Relaxed structures: amorphous SiO2/HfO2 with an oxide layer of 50% Lu and 50% Zr

Each slab has the added oxide between SiO2 below and HfO2 above. Learned potentials melted, quenched and relaxed it. DFT then relaxed only its middle, for up to 12 steps.

A slab (Hf24Lu4O110Si24Zr4), relaxed in r2SCAN:
166
Lattice="10.5 0 0 0 10.5 0 0 0 29" pbc="T T F"
O 3.506 0.895 5.074
O 6.03 0.002 5.201
O 0.724 1.404 5.224
O 8.492 1.073 5.302
O 3.828 8.836 5.513
Si 4.524 10.298 5.737
Si 2.151 1.126 5.956
Si 7.138 0.727 6.146
Si 9.848 1.529 6.081
O 7.426 4.479 6.13
O 1.508 7.546 6.074
O 4.62 3.964 6.186
O 1.972 4.996 6.283
O 9.909 5.659 6.364
O 9.697 3.078 6.488
Si 2.565 8.672 6.557
O 6.497 2.115 6.717
Si 0.924 6.165 6.748
O 1.912 10.171 6.678
Si 6.124 3.7 6.789
Si 8.919 4.444 6.836
O 2.488 2.455 6.852
Si 3.104 3.962 6.853
O 7.571 10.186 7.33
O 4.598 0.019 7.375
O 9.974 0.565 7.394
O 3.237 8.404 8.031
Si 8.942 10.105 8.212
O 6.092 4.233 8.332
O 3.309 4.565 8.318
O 0.801 6.593 8.317
O 9.435 8.549 8.447
O 8.658 4.427 8.454
Si 4.135 9.627 8.66
Si 10.49 7.641 9.232
Si 7.332 4.281 9.384
O 5.31 8.953 9.582
O 3.255 0.049 9.662
O 8.745 0.184 9.707
Si 2.94 4.634 9.884
O 1.578 3.765 10.045
O 0.969 8.695 9.981
O 7.349 2.923 10.282
O 7.369 5.532 10.423
O 9.62 6.931 10.36
O 2.616 6.099 10.546
O 4.142 4 10.801
O 9.629 4.414 10.954
Si 8.805 5.808 11.164
Si 5.651 8.925 11.197
Si 8.488 10.264 11.244
Si 3.284 0.199 11.276
Si 0.572 3.803 11.312
O 7.236 9.26 11.357
Si 0.819 8.978 11.565
O 3.251 1.738 11.674
O 4.672 10.077 11.825
O 0.38 2.334 11.886
Si 7.381 2.553 11.858
O 9.87 9.673 11.927
Si 4.214 2.959 12.037
O 5.346 7.591 12.017
O 1.952 10.068 11.981
O 8.118 1.112 12.072
Si 2.088 6.278 12.099
O 5.772 2.473 12.299
O 1.117 7.578 12.309
O 1.19 4.923 12.392
O 8.781 6.207 12.705
O 7.935 3.521 12.998
O 3.295 6.42 13.105
Si 4.834 6.887 13.43
O 3.802 3.484 13.492
O 5.718 5.598 13.705
Hf 0.2 1.623 13.755
Zr 9.302 4.998 14.209
Lu 6.053 3.702 14.329
O 10.429 3.397 14.454
O 4.779 7.875 14.697
O 1.808 1.619 14.905
O 9.629 0.761 15.134
Hf 2.799 3.405 15.326
O 7.774 4.604 15.383
O 2.008 5.124 15.544
O 9.97 6.116 15.795
O 8.239 8.426 15.873
O 5.56 10.263 15.868
O 7.013 2.055 16.021
O 4.663 3.278 16.003
Lu 7.906 10.426 16.238
O 2.526 7.821 16.442
Hf 4.446 8.701 16.466
Lu 0.6 1.346 16.852
Zr 1.415 6.376 16.936
Lu 5.061 1.402 17.049
Hf 8.582 6.988 17.002
Hf 7.814 3.475 17.069
O 2.362 2.834 17.303
O 3.4 10.459 17.426
O 9.635 2.873 17.489
O 6.085 8.11 17.537
O 7.288 5.381 17.692
O 9.687 10.444 17.707
O 10.266 7.565 17.985
O 6.769 0.24 18.275
O 2.98 5.425 18.306
O 0.045 5.088 18.531
O 6.695 3.066 18.775
O 3.584 8.342 18.886
O 0.843 1.599 19.08
Hf 3.136 3.458 19.059
O 4.293 1.729 19.248
Hf 10.207 3.273 19.446
O 8.066 7.089 19.356
Hf 6.592 8.566 19.354
Hf 3.288 10.236 19.411
Hf 10.088 0.058 19.613
Zr 6.708 5.268 19.601
Zr 10.142 6.546 19.782
Hf 3.428 6.612 19.84
Hf 6.807 1.329 19.86
O 8.784 1.743 19.945
O 5.508 6.946 19.944
O 4.754 4.473 20.107
O 1.569 3.845 20.236
O 8.612 4.516 20.23
O 1.497 6.978 20.164
O 8.321 9.616 20.217
O 1.431 9.763 20.17
O 5.198 9.858 20.247
O 3.248 0.433 21.845
O 6.751 0.434 21.846
O 10.252 0.435 21.84
O 3.239 5.684 21.837
O 6.743 5.683 21.833
O 10.254 5.684 21.837
O 3.25 3.157 22.037
O 6.755 3.158 22.034
O 10.253 3.157 22.039
O 3.246 8.408 22.038
O 6.748 8.408 22.029
O 10.247 8.409 22.032
Hf 1.501 4.275 22.325
Hf 5.001 4.274 22.319
Hf 8.504 4.272 22.321
Hf 1.497 9.525 22.325
Hf 4.998 9.525 22.328
Hf 8.499 9.525 22.325
Hf 3.252 1.688 23.428
Hf 6.753 1.69 23.428
Hf 10.253 1.686 23.428
Hf 3.244 6.936 23.422
Hf 6.746 6.938 23.417
Hf 10.247 6.939 23.422
O 1.499 0.394 23.8
O 5.001 0.395 23.801
O 8.506 0.395 23.798
O 5.005 2.837 23.848
O 1.498 5.645 23.799
O 4.994 5.644 23.788
O 8.497 5.647 23.788
O 8.494 8.087 23.849
O 1.504 2.837 23.855
O 8.502 2.838 23.855
O 1.493 8.088 23.852
O 4.999 8.085 23.85

A slab (Hf24Lu4O110Si24Zr4), relaxed in r2SCAN:
166
Lattice="10.5 0 0 0 10.5 0 0 0 29" pbc="T T F"
O 4.682 3.587 5.207
O 3.889 1.062 5.291
O 7.399 4.626 5.319
O 5.248 6.187 5.284
O 4.439 8.883 5.381
O 2.062 2.992 5.643
O 0.279 1.008 5.723
Si 5.783 4.693 5.702
Si 3.622 2.554 5.93
O 9.86 3.636 5.895
O 8.658 9.953 5.98
O 9.553 6.292 6.053
Si 5.192 7.603 6.079
Si 4.602 10.347 6.088
Si 0.587 2.57 6.215
Si 8.778 4.847 6.219
O 6.201 0.14 6.256
O 6.732 8.081 6.356
O 0.325 8.695 6.49
Si 10.162 10.208 6.521
Si 7.301 9.563 6.758
Si 10.303 7.266 7.144
O 5.727 4.439 7.294
O 4.367 7.405 7.449
O 3.867 2.398 7.549
O 4.069 10.345 7.633
O 0.714 2.523 7.831
O 8.222 4.952 7.766
O 1.017 6.368 7.76
O 10.142 0.188 8.075
O 9.318 7.638 8.388
O 7.586 9.566 8.361
Si 6.739 4.906 8.452
Si 4.22 1.172 8.575
Si 10.347 1.604 8.842
Si 4.479 6.776 8.922
O 8.861 2.193 9.087
O 3.258 5.777 9.108
O 5.939 6.115 9.117
Si 1.657 5.649 9.167
Si 8.47 8.629 9.336
O 5.559 1.263 9.425
O 3.055 1.55 9.674
O 6.899 3.832 9.65
O 1.591 4.074 9.71
O 4.471 8.039 9.908
O 0.616 1.661 10.248
O 7.561 7.671 10.244
Si 1.968 2.57 10.339
Si 8.028 2.872 10.292
O 1.063 6.574 10.369
O 9.347 9.481 10.408
Si 5.852 1.071 11.03
O 7.299 1.767 11.226
O 9.036 3.74 11.219
O 5.936 9.971 11.21
Si 4.889 8.714 11.313
Si 7.31 7.365 11.81
O 2.362 2.729 11.92
O 3.546 9.215 11.947
O 4.806 1.764 12.05
Si 0.867 6.789 11.95
Si 9.523 9.276 12.012
O 7.729 5.844 12.094
O 5.756 7.605 12.164
O 0.385 8.336 12.239
Si 8.922 4.814 12.412
O 10.371 5.611 12.499
O 8.299 8.38 12.609
O 9.722 0.136 12.794
Si 3.492 2.063 12.98
O 2.112 6.662 12.963
Lu 2.417 8.965 13.582
O 3.045 0.744 13.811
O 8.704 4.159 13.843
O 3.623 3.316 14.013
Lu 1.893 4.743 14.06
Zr 9.77 0.673 14.731
O 0.441 2.292 14.782
O 1.088 9.878 15.066
O 7.39 6.497 15.251
O 3.663 8.714 15.314
O 9.167 9.214 15.326
O 3.289 5.548 15.383
O 8.023 1.156 15.583
O 0.395 4.78 15.601
Hf 8.57 4.95 15.633
Lu 3.255 0.458 15.975
O 5.081 1.637 15.98
Lu 4.457 3.811 16.11
O 7.02 3.775 16.152
Zr 7.795 8.129 16.229
Hf 3.659 7.147 16.527
Hf 0.692 2.895 16.649
O 9.54 6.948 16.581
Zr 0.352 8.871 16.64
O 2.608 2.409 16.691
O 1.633 7.228 16.756
O 10.336 0.817 16.936
Hf 6.799 1.907 16.873
O 6.117 8.804 17.132
O 5.104 5.779 17.177
O 9.51 4.098 17.419
O 2.035 9.767 17.636
O 1.826 4.519 17.815
Hf 0.336 5.915 17.827
O 9.074 9.149 17.969
O 5.453 3.425 18.214
O 5.833 0.679 18.527
O 3.842 7.655 18.609
Hf 9.632 0.655 18.777
O 8.135 2.075 18.756
O 9.001 6.01 18.944
O 0.353 2.332 18.954
Hf 5.521 5.54 19.057
O 0.515 7.596 19.067
Hf 5.684 9.129 19.077
O 6.743 7.276 19.307
Hf 2.239 8.808 19.348
Hf 9.009 3.922 19.38
Zr 2.11 3.413 19.457
Hf 8.8 7.911 19.587
O 3.482 2 19.71
Hf 5.351 2.187 19.712
O 3.843 4.8 19.943
O 0.353 10.061 19.948
O 7.142 4.525 19.952
O 0.379 4.688 19.963
O 7.509 9.693 19.954
O 3.899 9.822 19.975
O 2.074 3.378 21.574
O 5.572 3.378 21.573
O 9.068 3.38 21.576
O 2.083 8.628 21.57
O 5.584 8.628 21.574
O 9.079 8.63 21.57
O 2.076 0.657 21.764
O 5.577 0.656 21.77
O 9.076 0.66 21.767
O 2.077 5.907 21.768
O 5.579 5.907 21.77
O 9.078 5.908 21.769
Hf 0.326 10.045 22.049
Hf 0.326 4.794 22.056
Hf 3.827 4.794 22.054
Hf 7.326 4.793 22.058
Hf 3.826 10.043 22.053
Hf 7.327 10.043 22.057
Hf 2.074 2.129 23.157
Hf 5.573 2.131 23.159
Hf 9.073 2.13 23.16
Hf 2.08 7.381 23.155
Hf 5.581 7.381 23.16
Hf 9.08 7.381 23.157
O 0.319 3.425 23.53
O 3.822 3.428 23.531
O 7.317 3.425 23.534
O 0.329 8.677 23.523
O 3.831 8.679 23.531
O 7.332 8.677 23.533
O 0.326 0.982 23.581
O 3.821 0.986 23.579
O 7.325 0.983 23.584
O 0.33 6.235 23.584
O 3.829 6.237 23.579
O 7.331 6.233 23.585

A slab (Hf24Lu4O110Si24Zr4), relaxed in r2SCAN:
166
Lattice="10.5 0 0 0 10.5 0 0 0 29" pbc="T T F"
O 6.337 0.711 5.224
O 6.951 3.549 5.154
O 4.456 2.57 5.525
O 8.089 6.135 5.48
O 9.718 8.455 5.537
Si 6.037 2.273 5.665
O 7.079 8.586 5.706
O 1.895 8.942 5.688
O 0.237 0.528 5.831
Si 7.242 4.876 6.126
Si 8.378 7.651 6.072
Si 0.393 9.435 6.13
Si 6.135 9.835 6.145
O 2.039 2.406 6.161
O 3.613 6.975 6.215
O 4.548 9.423 6.195
O 5.799 5.492 6.52
Si 3.227 8.515 6.543
Si 0.662 1.818 6.737
O 9.952 2.892 6.652
Si 3.451 2.865 6.78
O 3.433 4.455 7.062
Si 4.321 5.8 7.086
O 6.229 2.314 7.263
O 8.01 4.345 7.471
O 6.647 10.227 7.643
O 8.595 7.397 7.659
O 0.296 9.447 7.743
Si 8.977 3.139 7.935
O 2.76 8.645 8.117
O 3.767 2.085 8.198
Si 6.831 1.205 8.264
O 0.946 1.65 8.348
O 8.358 1.677 8.366
O 4.397 6.359 8.582
Si 1.286 8.733 8.805
O 0.512 7.299 8.981
Si 9.331 7.269 9.15
O 9.851 3.375 9.312
O 6.03 1.42 9.632
Si 4.455 1.844 9.631
Si 0.662 2.475 9.714
O 8.914 5.933 10.005
O 3.673 0.534 10.133
Si 4.079 6.836 10.096
O 8.865 8.536 10.079
O 1.217 9.652 10.086
O 1.866 3.395 10.198
O 4.388 3.238 10.444
O 3.525 8.344 10.424
O 3.079 5.676 10.631
O 0.391 1.421 11.008
Si 3.1 4.093 10.975
O 5.41 6.825 11.021
Si 3.818 9.792 11.17
Si 1.022 10.407 11.47
Si 9.067 5.485 11.619
O 10.144 4.305 11.835
Zr 8.748 8.805 12.036
O 5.078 9.848 12.11
O 2.5 10.219 12.18
O 7.985 0.27 12.341
Lu 9.045 2.551 12.276
O 7.735 4.694 12.314
O 9.299 6.893 12.392
O 10.48 9.691 12.43
O 3.166 3.949 12.566
Si 5.217 7.107 12.611
O 6.735 7.614 13.038
O 5.139 5.605 13.303
O 3.971 7.807 13.287
O 7.633 2.494 13.926
Si 3.778 4.722 13.866
O 10.171 1.936 13.96
Hf 7.068 0.448 14.104
Lu 3.933 9.759 14.119
O 5.229 1.004 14.261
Zr 6.963 4.649 14.27
O 8.391 8.931 14.363
O 2.502 1.784 14.499
O 2.547 5.339 14.638
Si 7.032 8.012 14.622
O 4.841 3.83 14.735
Si 0.983 1.762 14.927
O 9.043 4.559 14.884
O 5.998 9.2 14.965
Lu 0.571 5.445 15.389
O 0.126 7.478 15.35
O 7.07 6.65 15.484
O 0.623 0.319 15.66
Lu 4.262 2.061 15.745
Hf 8.91 2.709 15.698
O 0.608 3.059 15.919
Hf 9.91 9.114 15.886
O 7.999 0.703 15.958
O 7.034 3.583 16.03
O 3.353 10.202 16.175
O 8.417 8.718 17.254
Zr 2.017 0.076 17.546
O 3.141 4.838 17.505
O 5.766 1.727 17.604
O 3.125 2.017 17.572
O 0.453 5.173 17.57
O 0.558 9.096 17.61
Hf 7.031 0.003 17.797
O 5.748 5.435 17.77
O 5.906 8.816 17.782
O 8.607 2.548 17.878
O 0.745 1.677 17.989
Hf 6.871 3.717 17.985
Hf 7.089 7.024 18.026
Hf 1.752 3.558 18.073
O 8.204 5.184 18.231
O 8.542 0.073 19.085
Zr 4.158 5.404 19.094
O 3.372 7.246 19.059
O 3.329 10.425 19.125
Hf 9.92 5.582 19.236
Hf 9.867 8.838 19.234
Hf 9.837 1.675 19.306
Hf 4.389 1.806 19.259
Hf 4.545 8.767 19.322
O 8.568 7.271 19.371
O 3.11 3.497 19.647
O 5.848 0.154 19.683
O 5.778 3.444 19.68
O 0.272 3.635 19.691
O 5.9 7.126 19.731
O 0.542 7.169 19.75
O 0.498 0.019 19.824
O 4.611 1.842 21.389
O 9.862 1.841 21.382
O 4.612 5.341 21.39
O 9.862 5.342 21.384
O 4.612 8.841 21.389
O 9.863 8.841 21.384
O 1.889 1.836 21.584
O 7.138 1.837 21.585
O 1.89 5.337 21.583
O 7.138 5.337 21.584
O 1.891 8.837 21.581
O 7.14 8.836 21.585
Hf 0.778 0.086 21.868
Hf 6.027 0.085 21.874
Hf 0.777 3.587 21.867
Hf 6.026 3.587 21.873
Hf 0.777 7.087 21.867
Hf 6.026 7.087 21.873
Hf 3.362 1.835 22.974
Hf 8.615 1.836 22.968
Hf 3.361 5.336 22.973
Hf 8.614 5.336 22.969
Hf 3.362 8.835 22.972
Hf 8.615 8.835 22.971
O 4.658 0.088 23.346
O 9.909 0.09 23.341
O 4.658 3.588 23.347
O 9.909 3.588 23.339
O 4.658 7.089 23.347
O 9.91 7.089 23.341
O 2.217 0.086 23.396
O 7.469 0.086 23.396
O 2.217 3.587 23.395
O 7.469 3.587 23.395
O 2.216 7.086 23.394
O 7.469 7.086 23.398

A slab (Hf24Lu4O110Si24Zr4), relaxed in r2SCAN:
166
Lattice="10.5 0 0 0 10.5 0 0 0 29" pbc="T T F"
O 7.549 8.555 5.183
O 10.416 8.448 5.32
O 9.002 6.321 5.364
O 5.518 10.246 5.527
O 6.22 2.295 5.715
Si 8.935 7.883 5.724
O 3.552 1.296 5.825
O 8.865 1.651 5.908
O 2.268 9.375 5.936
O 2.024 6.709 5.977
O 0.997 1.225 6.053
O 0.493 4.634 6.123
Si 5.123 1.172 6.205
O 8.237 4.099 6.174
Si 1.264 8.144 6.224
Si 6.49 9.203 6.262
Si 7.66 2.62 6.427
Si 9.44 5.14 6.393
Si 2.34 0.419 6.459
Si 1.809 5.321 6.843
Si 10.136 1.412 6.878
O 3.163 4.462 7.146
O 5.609 8.139 7.117
O 8.773 8.165 7.333
O 7.305 10.165 7.31
O 9.89 0.076 7.756
O 5.156 1.197 7.843
O 0.75 8.021 7.773
O 10.246 2.674 7.906
O 9.471 5.821 7.87
O 7.465 2.416 8.031
Si 8.641 9.618 8.035
O 2.434 0.303 8.069
O 1.423 5.681 8.396
O 5.323 3.706 8.543
Si 4.047 4.688 8.537
O 4.529 6.225 8.549
Si 0.167 6.698 8.569
Si 5.025 7.752 8.593
Si 6.013 2.256 8.74
O 3.753 8.69 9.01
Si 2.97 10.037 9.403
Si 10.184 2.523 9.59
O 6.156 8.05 9.641
O 8.447 9.355 9.619
O 3.287 4.489 9.905
O 0.764 3.629 9.972
O 0.108 6.992 10.158
O 3.9 0.487 10.328
O 0.098 1.112 10.27
O 6.308 2.144 10.346
O 8.799 2.885 10.335
O 1.676 9.592 10.286
Si 7.442 8.425 10.504
Si 2.081 3.974 10.804
O 8.06 6.97 10.814
Si 7.464 2.917 11.238
Si 0.689 10.475 11.26
O 7.21 4.51 11.517
O 2.671 2.777 11.63
Si 0.412 6.367 11.6
O 1.58 5.221 11.729
O 6.902 9.121 11.828
Si 7.99 5.858 11.973
Zr 3.627 1.175 12.172
O 9.606 5.551 12.202
O 10.352 9.514 12.214
O 1.732 0.515 12.466
O 7.512 2.216 12.687
O 0.963 7.18 12.887
O 3.864 9.532 13.103
O 4.786 2.386 13.345
O 7.274 6.498 13.279
Zr 5.744 9.015 13.406
Lu 1.601 9.064 13.509
O 0.953 3.162 13.793
O 6.363 0.172 14.075
Si 7.275 1.521 14.134
Lu 0.833 5.228 14.123
O 3.575 5.058 14.548
O 8.72 1.025 14.619
Zr 4.683 3.372 15.033
O 9.459 5.606 15.039
O 5.617 7.89 15.119
Si 1.447 2.731 15.239
Hf 7.802 6.468 15.25
O 6.575 2.349 15.366
O 0.668 9.18 15.41
O 2.997 2.344 15.531
O 8.271 8.479 15.534
Hf 4.226 6.561 15.638
O 6.001 5.203 15.744
O 2.468 7.51 15.803
Zr 9.473 10.184 15.781
O 0.607 1.546 16.007
O 1.275 4.232 16.029
O 8.024 0.014 17.237
Lu 6.701 8.714 17.18
Hf 1.221 8.217 17.263
O 4.832 3.36 17.431
O 7.54 6.607 17.354
O 10.232 6.844 17.534
O 5.253 10.271 17.522
Lu 6.504 1.613 17.556
O 4.849 6.784 17.559
O 7.421 3.522 17.681
O 0.076 10.158 17.71
O 10.033 3.233 17.815
Hf 0.701 4.964 17.822
Hf 6.236 5.079 17.908
Hf 0.927 1.703 18.025
O 2.126 6.337 18.251
O 2.72 8.8 18.525
O 2.773 1.218 18.629
O 1.947 3.546 18.614
Hf 3.797 3.094 19.125
O 7.777 8.618 19.059
Hf 4.077 10.245 19.099
Hf 8.668 3.387 19.25
Hf 8.874 6.891 19.154
Hf 3.723 6.982 19.211
Hf 9.036 10.246 19.176
O 7.857 1.5 19.303
O 4.735 5.028 19.54
O 7.587 5.22 19.502
O 5.094 1.563 19.627
O 10.173 5.095 19.626
O 10.391 1.412 19.696
O 5.008 8.498 19.712
O 10.242 8.474 19.692
O 3.824 3.283 21.315
O 9.076 3.286 21.305
O 3.825 6.779 21.314
O 9.076 6.778 21.304
O 3.829 10.279 21.312
O 9.079 10.278 21.304
O 1.103 3.274 21.506
O 6.35 3.278 21.509
O 1.103 6.774 21.509
O 6.352 6.777 21.51
O 1.106 10.275 21.503
O 6.353 10.277 21.505
Hf 5.241 1.526 21.798
Hf 10.493 1.523 21.788
Hf 5.238 5.028 21.8
Hf 10.49 5.024 21.791
Hf 5.242 8.528 21.798
Hf 10.493 8.523 21.789
Hf 2.574 3.273 22.899
Hf 7.828 3.277 22.892
Hf 2.575 6.773 22.899
Hf 7.829 6.775 22.893
Hf 2.576 10.273 22.896
Hf 7.83 10.276 22.89
O 1.429 1.522 23.32
O 3.871 1.527 23.27
O 6.684 1.526 23.32
O 9.123 1.529 23.258
O 1.428 5.022 23.321
O 3.869 5.028 23.273
O 6.681 5.027 23.323
O 9.122 5.029 23.265
O 1.429 8.525 23.32
O 3.871 8.526 23.269
O 6.683 8.528 23.321
O 9.123 8.526 23.261

A slab (Hf24Lu4O110Si24Zr4), relaxed in r2SCAN:
166
Lattice="10.5 0 0 0 10.5 0 0 0 29" pbc="T T F"
O 5.884 4.93 5.207
O 6.747 2.186 5.293
O 7.482 9.965 5.359
O 4.007 6.961 5.492
O 6.456 7.503 5.505
O 4.28 2.982 5.656
O 2.08 8.963 5.699
O 2.395 1.121 5.775
O 1.597 6.34 5.829
Si 5.82 3.424 5.863
O 1.711 3.65 5.859
Si 5.43 6.338 5.935
Si 7.099 0.85 6.16
Si 2.645 7.499 6.181
O 8.898 7.745 6.218
Si 7.484 8.54 6.171
Si 2.865 2.581 6.296
O 9.919 5.189 6.279
Si 1.023 4.974 6.47
Si 1.762 10.338 6.53
O 0.201 0.15 6.859
O 5.765 0.5 7.059
Si 9.241 6.435 7.108
O 8.332 1.097 7.179
O 6.34 3.605 7.404
O 5.428 6.012 7.55
O 7.07 8.876 7.719
O 7.943 5.783 7.799
O 2.886 7.628 7.786
O 3.097 2.569 7.895
Si 9.657 0.679 7.99
O 2.472 10.2 7.974
O 1.308 4.886 8.072
Si 6.574 5.019 8.186
O 10.321 6.966 8.229
Si 6.027 9.979 8.31
Si 3.154 8.936 8.707
O 10.076 2.051 8.784
O 4.735 9.194 8.838
Si 0.439 5.715 9.145
O 9.805 10.264 9.339
Si 3.01 2.917 9.472
O 6.499 0.287 9.624
O 9.948 4.571 9.817
O 6.613 4.744 9.765
Si 10.405 3.007 9.999
O 1.51 3.009 10.115
O 3.734 4.181 10.107
O 3.554 1.516 10.238
O 2.565 8.632 10.18
O 1.388 6.267 10.279
Si 10.166 0.418 10.827
O 9.78 2.016 11.143
Si 1.844 7.547 11.131
O 1.26 0.398 11.232
Si 6.521 4.405 11.349
Lu 5.652 0.877 11.424
Si 2.679 1.106 11.602
O 5.706 3.048 11.724
O 9.249 9.954 11.719
O 8.033 4.368 11.972
O 0.597 8.062 11.975
O 5.648 5.587 12.101
Lu 3.725 4.332 12.207
O 2.918 6.881 12.179
O 3.774 0.143 12.344
O 6.75 9.704 12.546
O 2.735 2.408 12.604
O 8.267 6.864 12.804
Lu 6.168 7.553 12.972
Si 8.265 10.138 12.98
Si 8.561 5.296 13.179
O 8.498 1.126 13.509
O 10.17 5.471 13.569
Hf 10.149 7.618 13.661
Si 2.909 7.018 13.847
O 4.277 7.853 14.077
O 8.876 9.143 14.134
O 2.96 5.41 14.171
Lu 3.428 1.057 14.493
O 1.581 7.706 14.496
O 7.966 4.855 14.614
O 1.228 0.391 14.742
O 5.559 1.119 14.765
O 6.497 7.191 14.998
Zr 9.742 1.209 15.102
O 10.309 3.059 15.291
O 2.955 2.742 15.607
O 5.233 4.412 15.619
O 9.603 7.122 15.658
Zr 10.045 4.918 15.754
O 3.527 9.719 15.812
Si 6.543 0.849 16
O 8.016 1.484 16.114
Zr 3.316 4.501 16.089
Zr 5.034 8.386 16.096
O 6.779 9.675 16.081
Hf 6.722 5.503 16.158
Hf 1.549 9.716 16.355
O 9.975 9.989 16.407
O 3.917 6.694 16.527
Hf 8.537 8.569 16.566
O 1.127 4.985 17.025
O 8.529 4.971 17.078
O 5.845 1.129 17.447
O 6.808 7.389 17.413
O 1.92 0.723 17.546
O 1.529 8.103 17.785
O 6.27 4.663 18.113
O 4.543 8.569 18.233
O 3.341 4.716 18.293
Hf 3.236 6.977 18.382
O 9.148 8.519 18.453
O 9.807 3.47 18.985
Hf 8.278 4.694 19.047
Hf 0.923 4.543 19.075
Hf 2.504 1.096 19.32
Hf 6.155 1.221 19.343
O 9.934 6.029 19.271
Hf 6.184 7.888 19.319
O 4.363 2.134 19.424
Hf 0.257 7.895 19.376
Hf 4.952 4.353 19.479
O 4.712 6.401 19.66
O 7.044 2.946 19.84
O 1.838 6.396 19.825
O 6.778 9.82 19.79
O 1.817 2.854 19.862
O 7.321 6.317 19.946
O 1.866 9.789 19.915
O 0.546 1.074 21.505
O 5.797 1.071 21.507
O 0.542 4.561 21.515
O 5.793 4.561 21.509
O 0.544 8.06 21.504
O 5.795 8.062 21.502
O 3.071 1.064 21.696
O 8.321 1.068 21.703
O 3.067 4.56 21.709
O 8.318 4.565 21.712
O 3.067 8.058 21.693
O 8.318 8.066 21.7
Hf 1.951 2.812 21.995
Hf 7.202 2.815 21.997
Hf 1.95 6.309 21.994
Hf 7.203 6.314 21.991
Hf 1.955 9.812 21.982
Hf 7.205 9.816 21.99
Hf 4.537 1.061 23.086
Hf 9.79 1.065 23.09
Hf 4.538 4.559 23.092
Hf 9.786 4.564 23.098
Hf 4.535 8.059 23.081
Hf 9.787 8.065 23.087
O 0.578 9.816 23.449
O 0.579 2.811 23.468
O 3.387 2.807 23.521
O 5.827 2.813 23.466
O 8.639 2.814 23.525
O 0.577 6.316 23.466
O 3.388 6.314 23.517
O 5.826 6.313 23.458
O 8.637 6.319 23.52
O 3.388 9.809 23.507
O 5.826 9.812 23.454
O 8.639 9.815 23.518
